Relaxed structures from a DFT study of ClF3 adsorbed on hydroxylated α-Al2O3(0001), with 15.3 bridging OH per nm²

They can include metastable forms and reference structures, such as a clean host or a free molecule. Learned potentials proposed many of the starting structures, and made any amorphous part.

A slab (Al49ClF3H21O84), relaxed in r2SCAN+rVV10 with the first 35 atoms held:
158
Lattice="12.5758 0 0 -6.2879 10.891 0 0 0 28" pbc="T T F"
Al 0.001 0 5
Al 8.085 1.556 5
Al 3.594 3.112 5
Al -0.897 4.668 5
Al 7.187 6.224 5
Al 2.696 7.78 5
Al -1.796 9.335 5
O 11.002 0.59 5.137
O 1.299 1.069 5.137
O 3.871 1.453 5.137
O 6.511 2.146 5.137
O 9.383 2.625 5.137
O -0.621 3.009 5.137
O 2.019 3.702 5.137
O 4.892 4.181 5.137
O 7.464 4.565 5.137
O -2.472 5.258 5.137
O 0.401 5.737 5.137
O 2.972 6.121 5.137
O 5.612 6.814 5.137
O -4.091 7.293 5.137
O -1.519 7.677 5.137
O 1.121 8.369 5.137
O 3.994 8.848 5.137
O 6.565 9.233 5.137
O -3.37 9.925 5.137
O -0.498 10.404 5.137
O 2.074 10.789 5.137
Al 5.391 1.038 6.002
Al 0.899 2.594 6.002
Al 8.984 4.149 6.002
Al 4.492 5.705 6.002
Al 0.001 7.261 6.002
Al -4.49 8.817 6.002
Al 3.594 10.373 6.002
Al 2.696 0.519 6.282
Al 10.782 2.075 6.28
Al 6.288 3.632 6.28
Al 1.797 5.187 6.28
Al -2.694 6.743 6.282
Al 5.391 8.299 6.28
Al 0.899 9.853 6.281
O 4.277 0.066 7.282
O 6.788 0.564 7.284
O 9.599 0.934 7.279
O -0.215 1.62 7.279
O 2.298 2.114 7.275
O 5.11 2.488 7.283
O 7.867 3.176 7.283
O 10.379 3.669 7.28
O 0.613 4.044 7.277
O 3.375 4.734 7.275
O 5.893 5.226 7.278
O 8.696 5.598 7.282
O -1.115 6.288 7.28
O 1.398 6.783 7.277
O 4.207 7.157 7.277
O 6.972 7.845 7.278
O -3.091 8.337 7.279
O -0.283 8.714 7.279
O 2.479 9.401 7.279
O 4.993 9.893 7.276
O -4.773 10.267 7.278
Al 8.09 1.556 8.143
Al 3.589 3.111 8.147
Al -0.896 4.666 8.154
Al 7.185 6.226 8.152
Al 2.694 7.778 8.151
Al -1.795 9.335 8.153
Al -6.284 10.888 8.152
Al 5.388 1.041 8.617
Al 0.893 2.591 8.613
Al 8.983 4.151 8.61
Al 4.485 5.713 8.606
Al -0.003 7.259 8.613
Al -4.491 8.816 8.614
Al 3.597 10.369 8.61
O 4.691 4.076 9.445
O 8.354 0.116 9.452
O 11.191 0.475 9.459
O 1.116 0.961 9.464
O 3.869 1.676 9.463
O 6.703 2.046 9.499
O 9.189 2.522 9.475
O -0.627 3.23 9.462
O 2.2 3.586 9.464
O 7.464 4.77 9.48
O -2.289 5.146 9.465
O 0.213 5.629 9.465
O 2.968 6.344 9.461
O 5.802 6.703 9.456
O 8.301 7.18 9.467
O -1.518 7.902 9.465
O 1.304 8.257 9.466
O 3.808 8.741 9.464
O 6.566 9.452 9.463
O -3.184 9.812 9.469
O -0.681 10.304 9.47
Al 2.697 0.516 10.393
Al 10.791 2.066 10.397
Al 6.244 3.646 10.365
Al 1.796 5.182 10.389
Al -2.687 6.739 10.391
Al 5.394 8.293 10.389
Al 0.898 9.847 10.389
Al 12.558 0.017 10.723
Al 8.09 1.539 10.704
Al 3.567 3.126 10.72
Al -0.919 4.681 10.727
Al 7.171 6.242 10.728
Al 2.674 7.797 10.723
Al -1.819 9.356 10.727
O 9.621 1.076 11.542
O 6.028 5.109 11.55
O 6.959 0.459 11.629
O -0.42 1.538 11.621
O 2.45 1.998 11.611
O 5.124 2.674 11.563
O 10.512 3.557 11.584
H 8.511 3.746 11.612
O 0.623 4.206 11.563
O 3.171 4.653 11.615
H 3.915 5.279 11.626
O 8.711 5.758 11.575
O -1.318 6.205 11.626
O 1.544 6.668 11.604
O 4.214 7.32 11.568
O 6.763 7.757 11.629
O -2.943 8.219 11.609
O -0.275 8.889 11.571
O 2.273 9.323 11.62
O 5.142 9.774 11.601
H 3.029 9.936 11.644
O -4.766 10.431 11.569
O -2.219 10.877 11.629
H 4.818 0.605 11.664
H 0.325 2.16 11.658
O 7.763 3.108 11.698
H -0.56 6.813 11.654
H 7.511 8.378 11.66
H 7.366 0.141 12.44
H 1.914 6.39 12.445
H -2.561 7.943 12.446
H 5.507 9.511 12.449
H 9.768 1.313 12.461
H 2.827 1.728 12.452
H 5.238 2.965 12.473
H -1.821 3.301 12.477
H 0.79 4.424 12.479
H 6.124 4.91 12.485
H 8.863 6.023 12.482
H 4.376 7.577 12.475
H -0.112 9.135 12.481
H -4.604 10.684 12.477
Cl 7.743 3.04 13.87
F 6.072 3.745 13.93
F 9.392 2.366 13.958
F 7.711 3.016 15.56

A slab (Al49ClF3H21O84), relaxed in r2SCAN+rVV10 with the first 35 atoms held:
158
Lattice="12.5758 0 0 -6.2879 10.891 0 0 0 28" pbc="T T F"
Al 0.001 0 5
Al 8.085 1.556 5
Al 3.594 3.112 5
Al -0.897 4.668 5
Al 7.187 6.224 5
Al 2.696 7.78 5
Al -1.796 9.335 5
O 11.002 0.59 5.137
O 1.299 1.069 5.137
O 3.871 1.453 5.137
O 6.511 2.146 5.137
O 9.383 2.625 5.137
O -0.621 3.009 5.137
O 2.019 3.702 5.137
O 4.892 4.181 5.137
O 7.464 4.565 5.137
O -2.472 5.258 5.137
O 0.401 5.737 5.137
O 2.972 6.121 5.137
O 5.612 6.814 5.137
O -4.091 7.293 5.137
O -1.519 7.677 5.137
O 1.121 8.369 5.137
O 3.994 8.848 5.137
O 6.565 9.233 5.137
O -3.37 9.925 5.137
O -0.498 10.404 5.137
O 2.074 10.789 5.137
Al 5.391 1.038 6.002
Al 0.899 2.594 6.002
Al 8.984 4.149 6.002
Al 4.492 5.705 6.002
Al 0.001 7.261 6.002
Al -4.49 8.817 6.002
Al 3.594 10.373 6.002
Al 2.698 0.519 6.28
Al 10.779 2.075 6.28
Al 6.288 3.631 6.28
Al 1.798 5.187 6.282
Al -2.694 6.743 6.28
Al 5.39 8.297 6.282
Al 0.899 9.854 6.282
O 4.276 0.064 7.279
O 6.789 0.558 7.275
O 9.601 0.932 7.284
O -0.218 1.621 7.283
O 2.295 2.114 7.28
O 5.105 2.488 7.277
O 7.867 3.178 7.275
O 10.384 3.67 7.278
O 0.612 4.042 7.282
O 3.376 4.732 7.28
O 5.889 5.227 7.277
O 8.698 5.601 7.277
O -1.112 6.289 7.278
O 1.4 6.781 7.28
O 4.208 7.158 7.279
O 6.971 7.845 7.279
O -3.092 8.337 7.276
O -0.282 8.711 7.278
O 2.481 9.401 7.281
O 4.992 9.899 7.284
O -4.773 10.269 7.279
Al 0.006 0 8.143
Al 8.08 1.555 8.148
Al 3.595 3.11 8.154
Al -0.9 4.67 8.152
Al 7.186 6.222 8.151
Al 2.697 7.778 8.153
Al -1.793 9.332 8.152
Al 5.385 1.035 8.613
Al 0.899 2.595 8.61
Al 8.977 4.157 8.606
Al 4.489 5.703 8.613
Al 0 7.26 8.614
Al -4.488 8.813 8.61
Al 3.591 10.376 8.617
O 9.183 2.519 9.445
O 8.361 0.12 9.463
O 11.195 0.49 9.499
O 1.104 0.965 9.475
O 3.865 1.674 9.462
O 6.692 2.03 9.464
O -0.62 3.214 9.48
O 2.203 3.59 9.466
O 4.705 4.073 9.465
O 7.46 4.788 9.461
O -2.283 5.147 9.456
O 0.217 5.624 9.468
O 2.973 6.346 9.465
O 5.795 6.7 9.466
O 8.3 7.185 9.464
O -1.518 7.896 9.463
O 1.308 8.256 9.469
O 3.811 8.748 9.47
O 6.558 9.451 9.452
O -3.182 9.81 9.459
O -0.68 10.296 9.464
Al 2.707 0.51 10.397
Al 10.736 2.089 10.366
Al 6.287 3.626 10.389
Al 1.805 5.183 10.391
Al -2.69 6.737 10.389
Al 5.389 8.29 10.389
Al 0.901 9.851 10.393
Al 8.059 1.57 10.72
Al 3.573 3.125 10.728
Al -0.913 4.686 10.728
Al 7.165 6.24 10.723
Al 2.673 7.8 10.727
Al -1.815 9.352 10.723
Al 6.294 10.873 10.704
O -4.75 10.411 11.541
O 6.941 0.442 11.611
O 9.616 1.117 11.563
O 2.426 2.002 11.583
H 0.429 2.188 11.613
O 5.114 2.65 11.563
O 7.662 3.097 11.616
O 10.52 3.552 11.55
H 8.407 3.722 11.627
O 0.626 4.202 11.575
O 3.173 4.649 11.627
O 6.035 5.111 11.604
O 8.706 5.764 11.567
O -1.321 6.201 11.629
O 1.549 6.662 11.609
O 4.217 7.332 11.571
O 6.765 7.766 11.62
O -2.943 8.218 11.601
H 7.52 8.38 11.643
O -0.275 8.875 11.568
O 2.273 9.321 11.629
O 5.163 9.793 11.63
O -2.216 10.873 11.62
H 4.817 0.604 11.657
O -0.321 1.551 11.698
H 3.931 5.256 11.654
H -0.573 6.822 11.66
H 3.021 9.94 11.664
H 6.405 4.832 12.445
H 1.931 6.387 12.446
H -2.579 7.956 12.449
H 5.57 9.473 12.439
H 7.319 0.172 12.451
H 9.73 1.409 12.473
H 2.668 1.746 12.476
H 5.283 2.865 12.479
H 10.621 3.351 12.484
H 0.776 4.471 12.482
H 8.869 6.018 12.475
H 4.381 7.576 12.481
H -0.111 9.126 12.477
H -4.602 10.646 12.461
Cl -0.345 1.473 13.87
F 10.561 2.179 13.929
F 1.303 0.799 13.957
F -0.381 1.439 15.559

A slab (Al49ClF3H21O84), relaxed in r2SCAN+rVV10 with the first 35 atoms held:
158
Lattice="12.5758 0 0 -6.2879 10.891 0 0 0 28" pbc="T T F"
Al 0.001 0 5
Al 8.085 1.556 5
Al 3.594 3.112 5
Al -0.897 4.668 5
Al 7.187 6.224 5
Al 2.696 7.78 5
Al -1.796 9.335 5
O 11.002 0.59 5.137
O 1.299 1.069 5.137
O 3.871 1.453 5.137
O 6.511 2.146 5.137
O 9.383 2.625 5.137
O -0.621 3.009 5.137
O 2.019 3.702 5.137
O 4.892 4.181 5.137
O 7.464 4.565 5.137
O -2.472 5.258 5.137
O 0.401 5.737 5.137
O 2.972 6.121 5.137
O 5.612 6.814 5.137
O -4.091 7.293 5.137
O -1.519 7.677 5.137
O 1.121 8.369 5.137
O 3.994 8.848 5.137
O 6.565 9.233 5.137
O -3.37 9.925 5.137
O -0.498 10.404 5.137
O 2.074 10.789 5.137
Al 5.391 1.038 6.002
Al 0.899 2.594 6.002
Al 8.984 4.149 6.002
Al 4.492 5.705 6.002
Al 0.001 7.261 6.002
Al -4.49 8.817 6.002
Al 3.594 10.373 6.002
Al 2.696 0.518 6.282
Al 10.78 2.074 6.282
Al 6.291 3.631 6.28
Al 1.796 5.188 6.28
Al -2.695 6.742 6.28
Al 5.391 8.299 6.282
Al 0.899 9.855 6.28
O 4.276 0.066 7.28
O 6.79 0.558 7.276
O 9.6 0.932 7.278
O -0.214 1.621 7.282
O 2.297 2.12 7.284
O 5.108 2.49 7.279
O 7.869 3.176 7.279
O 10.382 3.67 7.275
O 0.618 4.044 7.283
O 3.376 4.732 7.283
O 5.888 5.225 7.28
O 8.698 5.6 7.277
O -1.116 6.29 7.275
O 1.401 6.782 7.278
O 4.205 7.154 7.283
O 6.97 7.844 7.28
O -3.093 8.339 7.277
O -0.284 8.712 7.277
O 2.481 9.401 7.278
O 4.993 9.893 7.28
O -4.774 10.27 7.279
Al 3.599 3.112 8.143
Al -0.902 4.667 8.148
Al 0.002 -0.001 8.153
Al 8.088 1.553 8.152
Al 7.189 6.221 8.154
Al 2.694 7.782 8.152
Al -1.797 9.334 8.152
Al 5.394 1.034 8.61
Al 0.897 2.597 8.617
Al 8.978 4.147 8.613
Al 4.492 5.707 8.61
Al -0.006 7.268 8.606
Al -4.494 8.815 8.613
Al 3.594 10.371 8.614
O 0.201 5.631 9.445
O 8.363 0.117 9.463
O 11.189 0.476 9.469
O 1.116 0.969 9.47
O 3.863 1.672 9.452
O 6.7 2.031 9.459
O 9.201 2.517 9.464
O -0.622 3.232 9.463
O 2.212 3.601 9.499
O 4.698 4.077 9.475
O 7.459 4.786 9.462
O -2.291 5.142 9.464
O 2.973 6.326 9.481
O 5.796 6.702 9.466
O 8.298 7.185 9.465
O -1.522 7.9 9.461
O 1.311 8.258 9.456
O 3.81 8.736 9.468
O 6.567 9.458 9.465
O -3.187 9.812 9.466
O -0.683 10.297 9.464
Al 2.695 0.511 10.389
Al 10.781 2.072 10.393
Al 6.301 3.622 10.397
Al 1.754 5.201 10.366
Al -2.695 6.738 10.389
Al 5.398 8.295 10.391
Al 0.903 9.849 10.389
Al 12.554 0.021 10.727
Al 8.067 1.573 10.723
Al 3.599 3.095 10.704
Al -0.924 4.682 10.72
Al 7.167 6.237 10.728
Al 2.68 7.797 10.728
Al -1.817 9.352 10.723
O 5.131 2.632 11.541
O 6.938 0.439 11.601
H 4.826 0.6 11.643
O 9.607 1.096 11.568
O -0.422 1.542 11.629
O 2.468 2.014 11.63
O 7.665 3.094 11.62
O -2.042 3.554 11.611
O 0.634 4.229 11.563
O 6.02 5.113 11.583
H 4.02 5.301 11.612
O 8.708 5.762 11.563
O -1.32 6.209 11.616
O 1.537 6.664 11.55
H -0.576 6.834 11.627
O 4.219 7.314 11.576
O 6.766 7.761 11.627
O -2.947 8.223 11.604
O -0.277 8.876 11.567
O 2.272 9.313 11.629
O 5.143 9.774 11.61
O -4.766 10.444 11.571
O -2.217 10.878 11.62
H 0.326 2.161 11.664
H 8.411 3.715 11.657
O 3.272 4.663 11.698
H 7.524 8.368 11.654
H 3.02 9.934 11.66
H 7.303 0.177 12.449
H 2.876 1.695 12.44
H -2.577 7.944 12.445
H 5.525 9.499 12.446
H 9.77 1.347 12.477
H 5.279 2.867 12.461
H -1.664 3.284 12.451
H 0.748 4.522 12.473
H 6.262 4.858 12.476
H 8.876 5.977 12.479
H 1.638 6.463 12.484
H 4.369 7.583 12.482
H -0.114 9.13 12.475
H -4.602 10.689 12.482
Cl 3.252 4.586 13.87
F 1.582 5.293 13.929
F 4.899 3.91 13.959
F 3.217 4.553 15.56
